Relaxed structures: R-3m RbSmSe2(10-14) on Fm-3m MgO(100)

2 cells of RbSmSe2(10-14) on 9 of MgO(100), with [20-2-1] along [011]; the film is strained by +3.5% and −4.9% in the plane and +0.5% along its normal. The learned potential PET-MAD placed the film on the substrate, for up to three pairs of terminations. DFT then relaxed up to 6 Å on each side of the interface, with the rest of the substrate held and the rest of the film rigid, and the same atoms of each slab alone.

The interface (81 Mg, 81 O, 12 Rb, 24 Se and 12 Sm atoms), relaxed in r2SCAN+rVV10:
210
Lattice="8.8772 0 0 0 8.8772 0 0 0 50.4" pbc="T T F"
Mg 2.956 0 7.436
Mg 5.915 0 7.436
Mg 8.875 0 7.436
O 1.477 1.479 7.42
O 4.436 1.479 7.42
O 7.396 1.479 7.42
Mg 2.956 2.959 7.436
Mg 5.915 2.959 7.436
Mg 8.875 2.959 7.436
O 1.477 4.438 7.42
O 4.436 4.438 7.42
O 7.396 4.438 7.42
Mg 2.956 5.918 7.436
Mg 5.915 5.918 7.436
Mg 8.875 5.918 7.436
O 1.477 7.397 7.42
O 4.436 7.397 7.42
O 7.396 7.397 7.42
O 2.956 -0.001 9.543
O 5.915 -0.001 9.543
O 8.874 -0.001 9.543
Mg 1.477 1.479 9.524
Mg 4.436 1.479 9.524
Mg 7.395 1.479 9.524
O 2.956 2.958 9.543
O 5.915 2.958 9.543
O 8.874 2.958 9.543
Mg 1.477 4.439 9.524
Mg 4.436 4.439 9.524
Mg 7.395 4.439 9.524
O 2.956 5.918 9.543
O 5.915 5.918 9.543
O 8.874 5.918 9.543
Mg 1.477 7.397 9.524
Mg 4.436 7.397 9.524
Mg 7.395 7.397 9.524
Mg 2.957 0 11.619
Mg 5.916 0 11.619
Mg 8.875 0 11.619
O 1.478 1.479 11.636
O 4.437 1.479 11.636
O 7.396 1.479 11.636
Mg 2.957 2.959 11.619
Mg 5.916 2.959 11.619
Mg 8.875 2.959 11.619
O 1.478 4.438 11.636
O 4.437 4.438 11.636
O 7.396 4.438 11.636
Mg 2.957 5.918 11.619
Mg 5.916 5.918 11.619
Mg 8.875 5.918 11.619
O 1.478 7.397 11.636
O 4.437 7.397 11.636
O 7.396 7.397 11.636
O 0 0 13.719
O 2.959 0 13.719
O 5.918 0 13.719
Mg 1.48 1.48 13.719
Mg 4.439 1.48 13.719
Mg 7.398 1.48 13.719
O 0 2.959 13.719
O 2.959 2.959 13.719
O 5.918 2.959 13.719
Mg 1.48 4.439 13.719
Mg 4.439 4.439 13.719
Mg 7.398 4.439 13.719
O 0 5.918 13.719
O 2.959 5.918 13.719
O 5.918 5.918 13.719
Mg 1.48 7.398 13.719
Mg 4.439 7.398 13.719
Mg 7.398 7.398 13.719
Mg 0 0 15.811
Mg 2.959 0 15.811
Mg 5.918 0 15.811
O 1.48 1.48 15.811
O 4.439 1.48 15.811
O 7.398 1.48 15.811
Mg 0 2.959 15.811
Mg 2.959 2.959 15.811
Mg 5.918 2.959 15.811
O 1.48 4.439 15.811
O 4.439 4.439 15.811
O 7.398 4.439 15.811
Mg 0 5.918 15.811
Mg 2.959 5.918 15.811
Mg 5.918 5.918 15.811
O 1.48 7.398 15.811
O 4.439 7.398 15.811
O 7.398 7.398 15.811
O 0 0 17.904
O 2.959 0 17.904
O 5.918 0 17.904
Mg 1.48 1.48 17.904
Mg 4.439 1.48 17.904
Mg 7.398 1.48 17.904
O 0 2.959 17.904
O 2.959 2.959 17.904
O 5.918 2.959 17.904
Mg 1.48 4.439 17.904
Mg 4.439 4.439 17.904
Mg 7.398 4.439 17.904
O 0 5.918 17.904
O 2.959 5.918 17.904
O 5.918 5.918 17.904
Mg 1.48 7.398 17.904
Mg 4.439 7.398 17.904
Mg 7.398 7.398 17.904
Mg 2.96 0.011 20.004
Mg 5.922 0.003 20.005
Mg 8.874 0.003 20.006
O 1.469 1.48 20.01
O 4.451 1.48 20.01
O 7.397 1.48 20.009
Mg 2.96 2.949 20.004
Mg 5.922 2.956 20.005
Mg 8.873 2.956 20.006
O 1.472 4.429 19.996
O 4.449 4.428 19.997
O 7.397 4.428 20.009
Mg 2.962 5.918 19.99
Mg 5.927 5.918 20.004
Mg 8.868 5.918 20.003
O 1.472 7.406 19.995
O 4.449 7.407 19.996
O 7.397 7.407 20.009
O 2.969 5.918 22.023
O 2.965 0.011 22.077
Mg 1.457 1.48 22.142
Mg 4.457 1.48 22.139
Mg 7.402 1.48 22.098
O 2.965 2.948 22.08
Mg 1.47 4.427 22.075
Mg 4.449 4.426 22.082
Mg 7.399 4.425 22.14
O 5.922 5.917 22.082
O 8.868 5.917 22.075
Mg 1.471 7.409 22.072
Mg 4.449 7.409 22.08
Mg 7.399 7.411 22.136
O 5.94 0.021 22.161
O 8.852 0.019 22.153
O 5.941 2.939 22.164
O 8.852 2.94 22.157
Mg 2.958 5.919 24.033
Mg 2.952 2.984 24.133
O 1.52 4.471 24.12
Mg 0.044 5.921 24.133
Mg 5.884 5.92 24.136
O 1.521 7.366 24.113
Mg 2.952 8.852 24.128
O 1.504 1.478 24.243
O 4.409 4.463 24.168
O 4.408 7.374 24.163
O 4.414 1.478 24.272
O 7.39 4.486 24.266
O 7.389 7.354 24.251
Mg 5.871 8.821 24.346
Mg 0.063 3.028 24.384
Mg 5.871 3.013 24.356
Mg 0.062 8.806 24.374
O 7.379 1.475 24.743
Se 0.462 3.668 27.12
Se 0.457 8.113 27.111
Rb 3.005 1.451 27.21
Sm 7.484 1.454 27.166
Rb 3.014 5.891 27.199
Se 5.526 3.678 27.373
Sm 7.494 5.887 27.359
Se 5.528 8.103 27.371
Se 7.466 1.452 30.156
Se 7.479 5.89 30.164
Sm 5.552 3.641 30.329
Sm 5.553 8.14 30.327
Rb 1.117 3.655 30.398
Rb 1.117 8.118 30.394
Se 3.624 1.449 30.561
Se 3.642 5.888 30.558
Se 5.638 3.706 33.276
Se 5.638 8.145 33.276
Sm 3.75 1.421 33.493
Rb 8.185 1.426 33.496
Sm 3.75 5.859 33.493
Rb 8.185 5.865 33.496
Se 1.858 3.58 33.715
Se 1.858 8.019 33.715
Se 3.763 1.487 36.44
Se 3.763 5.926 36.44
Sm 1.874 3.64 36.657
Rb 6.31 3.645 36.66
Sm 1.874 8.079 36.657
Rb 6.31 8.084 36.66
Se 8.86 1.361 36.879
Se 8.86 5.8 36.879
Se 1.979 3.619 39.532
Se 1.979 8.058 39.532
Sm 0.136 1.393 39.764
Rb 4.494 1.401 39.796
Sm 0.136 5.832 39.764
Rb 4.494 5.839 39.796
Se 7.073 3.617 39.893
Se 7.073 8.056 39.893
Se 0.12 1.4 42.623
Sm 7.05 3.624 42.629
Se 0.12 5.839 42.623
Sm 7.05 8.062 42.629
Se 5.337 1.404 43.123
Rb 2.697 3.619 43.12
Se 5.337 5.843 43.123
Rb 2.697 8.058 43.12

The strained slab of R-3m RbSmSe2(10-14) alone (12 Rb, 24 Se and 12 Sm atoms), relaxed in r2SCAN+rVV10:
48
Lattice="8.8772 0 0 0 8.8772 0 0 0 30.24" pbc="T T F"
Rb 3.06 1.45 7.006
Se 0.474 3.669 7.018
Rb 3.06 5.888 6.998
Se 0.474 8.107 7.018
Sm 7.575 1.45 7.482
Se 5.592 3.669 7.477
Sm 7.575 5.888 7.482
Se 5.592 8.108 7.477
Se 7.545 1.449 10.27
Se 7.545 5.888 10.271
Rb 1.205 3.665 10.384
Sm 5.569 3.668 10.389
Rb 1.205 8.103 10.384
Sm 5.569 8.107 10.389
Se 3.683 1.446 10.605
Se 3.683 5.885 10.605
Se 5.701 3.705 13.331
Se 5.701 8.143 13.331
Sm 3.812 1.419 13.549
Sm 3.812 5.858 13.549
Rb 8.248 1.424 13.551
Rb 8.248 5.863 13.551
Se 1.921 3.579 13.77
Se 1.921 8.017 13.77
Se 3.826 1.485 16.495
Se 3.826 5.924 16.495
Sm 1.937 3.639 16.713
Rb 6.373 3.644 16.716
Sm 1.937 8.077 16.713
Rb 6.373 8.082 16.716
Se 0.045 1.359 16.934
Se 0.045 5.798 16.934
Se 2.042 3.618 19.588
Se 2.042 8.056 19.588
Sm 0.198 1.392 19.819
Sm 0.198 5.83 19.819
Rb 4.557 1.399 19.852
Se 7.136 3.615 19.948
Rb 4.557 5.838 19.852
Se 7.136 8.054 19.948
Se 0.182 1.399 22.678
Sm 7.113 3.622 22.684
Se 0.182 5.837 22.678
Sm 7.113 8.06 22.684
Se 5.4 1.402 23.179
Rb 2.76 3.617 23.175
Se 5.4 5.841 23.179
Rb 2.76 8.056 23.175
